Relaxed surfaces of AlLiV2S6 (C2)

Miller indices refer to the conventional cell with roughly a = 17.6 Å, b = 4.9 Å, c = 4.6 Å, beta = 90.3°. A slab's termination, or an adsorbate's site, needn't be the most stable one. Unless it was free, the lattice is the bulk crystal's, which may come from another functional.

A (31-1) slab (8 Al, 8 Li, 48 S and 16 V atoms), relaxed in r2SCAN+rVV10 with the first 36 atoms held:
80
Lattice="6.7264 0 0 3.0627 20.7932 0 0 0 28.8083" pbc="T T F"
S 6.55 2.599 12.827
S 4.797 6.1 12.794
S 6.422 9.475 12.814
S 8.081 12.996 12.827
S 6.329 16.496 12.794
S 7.953 19.872 12.814
S 3.083 2.926 13.065
S 1.398 6.394 13.088
S 3.044 9.921 13.09
S 4.614 13.322 13.065
S 2.929 16.791 13.088
S 4.575 20.318 13.09
Al 1.212 4.214 13.446
Al 2.743 14.61 13.446
Li 5.058 3.986 13.839
Li 6.589 14.383 13.839
V 1.501 1.28 14.08
V 3.032 11.677 14.08
V 3.244 6.054 14.7
V 4.775 16.451 14.7
S 3.396 0.917 15.732
S 1.643 4.418 15.699
S 3.268 7.793 15.718
S 4.927 11.314 15.732
S 3.175 14.815 15.699
S 4.799 18.19 15.718
S 6.655 1.244 15.97
S 4.97 4.712 15.993
S 6.616 8.24 15.995
S 8.187 11.64 15.97
S 6.502 15.109 15.993
S 8.147 18.636 15.995
Al 4.784 2.532 16.351
Al 6.316 12.929 16.351
Li 1.904 2.305 16.744
Li 3.435 12.701 16.744
S 0.85 4.176 7.304
S 2.379 14.573 7.303
Li 7.484 6.289 8.579
Li 9.016 16.686 8.579
V 0.884 3.501 9.264
V 2.416 13.898 9.263
S 1.876 1.558 9.639
S 3.408 11.955 9.639
S 5.304 3.669 9.84
S 6.836 14.065 9.841
S 5.782 7.352 9.883
S 7.313 17.748 9.883
S 2.304 4.986 10.347
S 3.835 15.383 10.347
Al 4.535 5.662 10.575
Al 6.066 16.059 10.575
V 3.315 2.847 10.719
V 4.846 13.244 10.719
V 6.461 7.562 12.142
V 7.992 17.959 12.142
V 6.559 9.954 17.092
V 8.09 20.351 17.092
V 6.746 4.414 17.566
V 8.278 14.811 17.566
S 4.71 9.369 18.427
S 6.241 19.766 18.427
S 5.022 2.86 18.629
S 6.927 6.127 18.592
S 6.553 13.257 18.629
S 8.458 16.524 18.592
S 1.401 2.852 18.877
S 2.933 13.249 18.876
S 7.973 9.873 19.065
S 9.505 20.27 19.065
Al 1.707 0.405 19.236
Al 3.239 10.802 19.236
V 3.262 2.911 20.02
V 4.794 13.308 20.02
Li 6.032 9.939 20.286
Li 7.564 20.335 20.286
S 2.829 1.078 21.189
S 3.384 4.556 21.161
S 4.361 11.475 21.189
S 4.915 14.953 21.161

A (100) slab (2 Al, 2 Li, 12 S and 4 V atoms), relaxed in r2SCAN+rVV10:
20
Lattice="4.6059 0 0 0 4.902 0 0 0 32.0303" pbc="T T F"
S 1.088 2.479 7.266
V 1.043 2.445 9.27
S 0.907 0.033 9.804
S 3.319 2.437 10.204
Al 4.374 0.866 11.517
Li 2.069 3.973 11.507
S 0.81 2.451 12.821
S 3.212 0.046 13.218
V 3.094 2.461 13.736
S 3.085 2.486 15.751
S 0.802 0.035 16.28
V 0.794 0.011 18.295
S 0.677 2.497 18.813
S 3.078 0.001 19.21
Li 1.82 1.523 20.524
Al 4.121 3.317 20.514
S 0.57 4.889 21.826
S 2.982 2.485 22.226
V 2.846 4.897 22.759
S 2.805 0.03 24.764

A (31-1) slab (8 Al, 8 Li, 48 S and 16 V atoms, net moment 2 μB), relaxed in r2SCAN+rVV10 with the first 26 atoms held:
80
Lattice="6.7264 0 0 3.0627 20.7932 0 0 0 26.1987" pbc="T T F"
Li 7.793 9.032 11.229
Li 9.324 19.429 11.229
V 4.236 6.326 11.47
V 5.767 16.723 11.47
V 4.448 0.703 12.09
V 5.979 11.1 12.09
S 4.472 2.442 13.109
S 6.131 5.963 13.122
S 4.379 9.463 13.09
S 6.003 12.839 13.109
S 7.663 16.359 13.122
S 5.91 19.86 13.09
S 1.094 2.888 13.385
S 2.664 6.289 13.361
S 7.706 9.758 13.383
S 2.625 13.285 13.385
S 4.196 16.686 13.361
S 9.237 20.154 13.383
Al 7.52 7.577 13.741
Al 9.051 17.974 13.741
Li 4.639 7.35 14.134
Li 6.171 17.747 14.134
V 1.082 4.644 14.375
V 2.613 15.041 14.375
V 2.825 9.418 14.995
V 4.357 19.815 14.995
Li 3.706 11.767 6.417
S 5.206 6.454 7.114
S 8.268 12.228 7.215
S 7.802 20.042 7.304
Li 2.853 0.754 7.436
S 0.836 2.277 7.437
S 8.929 16.541 7.408
S 4.34 19.525 7.529
S 7.89 8.587 7.639
S 4.882 10.003 7.594
Al 6.483 0.372 7.921
S 4.549 13.459 7.899
V 5.863 8.1 8.073
Al 7.012 10.687 8.187
V 9.116 18.249 8.448
V 2.944 12.753 9.038
Al 5.557 19.391 9.468
V 1.105 2.167 9.653
S 2.855 0.836 10.147
S 2.311 14.347 10.12
S 7.357 18.27 10.175
S 6.109 0.936 10.253
S 2.611 7.591 10.329
S 7.431 11.206 10.312
S 4.022 17.96 10.287
S 1.173 4.027 10.399
S 5.82 7.886 10.398
S 4.371 4.575 10.463
S 5.822 14.945 10.544
S 4.05 11.429 10.682
Al 3.968 9.215 10.831
V 3.104 1.783 14.945
V 5.601 12.681 15.484
Al 4.696 5.408 15.74
S 7.367 14.474 15.712
S 2.904 4.08 15.897
S 7.768 7.963 15.974
S 9.391 18.18 15.977
S 1.29 0.814 16.114
S 4.628 1.199 16.139
S 7.196 11.299 16.228
S 6.532 4.411 16.327
S 4.294 7.559 16.326
S 4.087 10.809 16.264
S 5.725 18.205 16.347
S 4.144 14.557 16.376
Al 5.95 15.926 16.714
V 5.934 9.4 16.793
Li 1.496 5.913 17.18
V 7.685 18.303 17.51
Li 8.752 14.694 17.649
S 7.17 16.337 18.572
S 7.663 19.91 18.742
S 6.122 9.277 18.807

A (31-1) slab (8 Al, 8 Li, 48 S and 16 V atoms, net moment 2.1 μB), relaxed in r2SCAN+rVV10 with the first 26 atoms held:
80
Lattice="6.7264 0 0 3.0627 20.7932 0 0 0 26.1987" pbc="T T F"
Li 7.793 9.032 11.229
Li 9.324 19.429 11.229
V 4.236 6.326 11.47
V 5.767 16.723 11.47
V 4.448 0.703 12.09
V 5.979 11.1 12.09
S 4.472 2.442 13.109
S 6.131 5.963 13.122
S 4.379 9.463 13.09
S 6.003 12.839 13.109
S 7.663 16.359 13.122
S 5.91 19.86 13.09
S 1.094 2.888 13.385
S 2.664 6.289 13.361
S 7.706 9.758 13.383
S 2.625 13.285 13.385
S 4.196 16.686 13.361
S 9.237 20.154 13.383
Al 7.52 7.577 13.741
Al 9.051 17.974 13.741
Li 4.639 7.35 14.134
Li 6.171 17.747 14.134
V 1.082 4.644 14.375
V 2.613 15.041 14.375
V 2.825 9.418 14.995
V 4.357 19.815 14.995
Li 3.706 11.774 6.421
Li 2.537 0.724 7.135
S 5.212 6.468 7.105
S 8.271 12.239 7.225
S 0.618 2.24 7.452
S 8.937 16.469 7.502
S 4.128 19.571 7.504
S 7.546 19.94 7.478
S 7.893 8.6 7.636
S 4.882 10.012 7.603
S 4.555 13.466 7.903
Al 6.256 0.379 8.042
V 5.867 8.106 8.075
Al 7.014 10.694 8.188
V 9.104 18.191 8.527
V 2.955 12.754 9.042
Al 5.752 19.454 9.256
V 1.101 2.19 9.678
S 2.326 14.336 10.143
S 2.839 0.847 10.177
S 4.172 18.056 10.211
S 6.063 0.917 10.29
S 2.611 7.596 10.327
S 7.428 11.209 10.319
S 7.396 18.239 10.273
S 1.068 4.093 10.358
S 5.827 7.882 10.399
S 4.349 4.576 10.468
S 5.819 14.943 10.546
S 4.052 11.427 10.687
Al 3.976 9.211 10.823
V 3.094 1.766 14.947
V 5.595 12.669 15.477
Al 4.698 5.403 15.719
S 7.379 14.449 15.711
S 2.907 4.076 15.893
S 7.763 7.969 15.978
S 9.376 18.164 16
S 1.279 0.82 16.116
S 4.615 1.184 16.146
S 7.182 11.293 16.248
S 6.531 4.416 16.33
S 4.288 7.558 16.324
S 4.078 10.813 16.269
S 4.154 14.548 16.383
S 5.735 18.185 16.359
Al 5.971 15.892 16.705
V 5.919 9.393 16.799
Li 1.509 5.907 17.166
V 7.68 18.233 17.506
Li 8.767 14.622 17.641
S 7.2 16.295 18.583
S 6.102 9.267 18.811
S 7.747 19.818 18.75

A (310) slab (6 Al, 6 Li, 36 S and 12 V atoms), relaxed in r2SCAN+rVV10 with the first 20 atoms held:
60
Lattice="4.6059 0 0 0.4779 23.2396 0 0 0 24.3395" pbc="T T F"
S 1.29 4.4 11.076
S 1.388 8.314 11.103
S 1.529 16.02 11.076
S 1.627 19.934 11.103
S 1.282 0.197 11.393
Li 2.542 6.382 11.437
S 1.521 11.817 11.393
Li 2.781 18.002 11.437
V 3.572 3.699 11.665
V 3.811 15.319 11.665
V 1.512 10.241 12.649
V 1.751 21.861 12.649
Al 0.239 7.514 12.822
Al 0.478 19.133 12.822
S 3.563 2.154 12.959
S 3.802 13.774 12.959
S 3.794 9.524 13.219
S 4.033 21.144 13.219
S 3.695 5.67 13.264
S 3.934 17.289 13.264
Li 2.288 3.13 7.222
Li 2.527 14.75 7.222
S 1.564 0.902 7.266
S 1.356 5.215 7.303
S 1.802 12.522 7.266
S 1.595 16.835 7.303
S 1.622 8.696 7.562
S 1.861 20.316 7.562
V 4.048 0.724 8.084
V 4.287 12.344 8.084
V 1.515 7.101 8.779
V 1.754 18.721 8.779
Al 0.228 4.483 9.013
Al 0.467 16.103 9.013
S 3.521 2.711 9.338
S 4.041 10.739 9.297
S 3.76 14.331 9.338
S 4.28 22.358 9.297
S 3.778 6.467 9.452
S 4.017 18.087 9.452
S 1.263 7.427 14.87
S 1.47 11.032 14.936
S 1.502 19.047 14.87
S 1.709 22.652 14.936
S 1.249 2.997 15.141
S 1.488 14.616 15.14
V 3.538 6.77 15.456
Al 3.751 10.444 15.498
V 3.777 18.39 15.456
Al 3.99 22.064 15.498
V 1.257 1.325 16.263
V 1.496 12.945 16.263
S 3.554 0.753 16.833
S 3.515 5.232 16.769
S 3.793 12.373 16.833
S 3.754 16.852 16.768
S 3.604 8.738 16.943
S 3.843 20.358 16.943
Li 1.3 8.489 17.002
Li 1.539 20.108 17.002

A (40-1) slab (8 Al, 8 Li, 48 S and 16 V atoms), relaxed in r2SCAN+rVV10 with the first 30 atoms held:
80
Lattice="4.902 0 0 0 26.0977 0 0 0 28.4568" pbc="T T F"
V 2.456 0.588 11.91
V 0.005 13.636 11.91
S 0.039 1.031 12.196
S 2.49 14.08 12.196
Al 0.864 3.041 12.64
Al 3.315 16.09 12.64
S 0.039 5.051 13.085
S 2.49 18.1 13.085
V 2.456 5.495 13.371
V 0.005 18.543 13.371
S 0.03 8.905 13.632
S 2.481 21.953 13.632
S 4.895 12.615 14.146
S 2.444 25.664 14.146
Li 3.977 1.373 14.228
Li 1.526 14.422 14.228
S 2.444 3.18 14.311
S 4.895 16.229 14.311
S 2.481 6.891 14.825
S 0.03 19.939 14.825
V 0.005 10.301 15.085
V 2.456 23.349 15.085
S 2.49 10.744 15.372
S 0.039 23.793 15.372
Al 3.315 12.754 15.816
Al 0.864 25.803 15.816
S 0.039 1.715 16.26
S 2.49 14.764 16.26
V 2.456 2.159 16.547
V 0.005 15.207 16.547
S 2.424 2.954 7.568
S 4.875 16.001 7.568
S 2.426 6.55 7.821
S 4.876 19.597 7.82
Al 4.711 6.555 8.221
Al 2.259 19.603 8.22
V 2.41 4.306 9.065
V 4.861 17.354 9.064
S 4.886 4.685 9.312
S 4.897 8.454 9.281
S 2.435 17.733 9.311
S 2.446 21.501 9.281
V 2.433 8.273 9.9
V 4.883 21.321 9.899
S 0.033 12.215 10.482
S 2.484 25.263 10.483
S 2.444 9.959 11.045
S 4.895 23.008 11.042
S 2.483 2.941 11.073
Li 0.027 6.413 11.137
S 0.032 15.99 11.073
Li 2.478 19.461 11.136
S 2.478 6.495 11.26
S 0.027 19.544 11.26
S 0.236 5.724 16.9
S 2.687 18.772 16.9
S 4.863 9.25 17.345
S 2.412 22.299 17.345
Li 1.494 11.059 17.399
Li 3.945 24.108 17.399
S 4.865 12.854 17.505
S 2.414 25.902 17.505
S 2.53 3.543 18.009
S 0.079 16.591 18.009
V 0.441 7.159 18.309
V 2.892 20.208 18.309
S 2.722 7.239 19.127
Al 3.41 9.34 19.116
S 0.271 20.288 19.127
Al 0.959 22.389 19.116
S 2.393 11.361 19.438
S 4.845 24.409 19.437
V 4.772 11.933 19.767
V 2.321 24.982 19.767
S 4.688 9.791 20.94
S 2.238 22.839 20.939
S 2.385 0.353 21.156
S 4.836 13.403 21.156
Li 2.179 10.262 21.536
Li 4.63 23.31 21.536

A (20-1) slab (6 Al, 6 Li, 36 S and 12 V atoms), relaxed in r2SCAN+rVV10 with the first 20 atoms held:
60
Lattice="4.902 0 0 0 20.4379 0 0 0 26.2429" pbc="T T F"
Li 3.977 6.943 11.335
Li 1.526 17.162 11.335
S 2.444 5.2 11.819
S 4.895 15.419 11.819
S 2.481 1.514 12.483
S 0.03 11.733 12.483
S 0.039 7.9 13.161
S 2.49 18.119 13.161
V 2.456 8.411 13.295
V 0.005 18.63 13.295
V 2.456 3.292 13.431
Al 0.864 5.852 13.363
V 0.005 13.511 13.431
Al 3.315 16.07 13.363
S 0.039 3.803 13.566
S 2.49 14.022 13.566
S 2.481 10.189 14.243
S 0.03 20.408 14.243
S 2.444 6.503 14.908
S 4.895 16.722 14.908
Li 4.654 6.336 7.176
Li 2.203 16.551 7.177
S 2.271 7.032 7.57
S 4.722 17.251 7.57
S 2.53 3.574 8.468
S 0.28 10.006 8.478
S 0.079 13.794 8.468
S 2.732 20.226 8.478
V 0.461 0.103 9.242
Al 0.977 8.017 9.151
V 2.912 10.322 9.241
Al 3.427 18.236 9.15
V 2.39 5.377 9.378
V 4.84 15.596 9.378
S 4.889 5.994 9.509
S 2.438 16.213 9.509
S 0.238 1.908 10.137
S 2.689 12.127 10.136
S 2.425 8.651 10.805
S 4.876 18.869 10.804
S 2.468 3.006 15.754
S 0.016 13.224 15.754
Li 0.017 3.191 15.868
Li 2.467 13.406 15.868
S 4.864 5.409 17.084
S 4.867 10.02 17.125
S 2.413 15.63 17.084
S 2.417 20.239 17.119
V 2.386 5.862 17.236
V 4.837 16.084 17.237
V 2.417 1.77 17.622
V 4.868 11.99 17.623
S 2.401 7.621 18.232
S 4.853 17.843 18.231
S 4.877 1.818 18.266
S 2.426 12.039 18.266
Al 4.678 3.949 18.682
Al 2.226 14.17 18.682
S 2.402 4.095 19.068
S 4.853 14.317 19.068
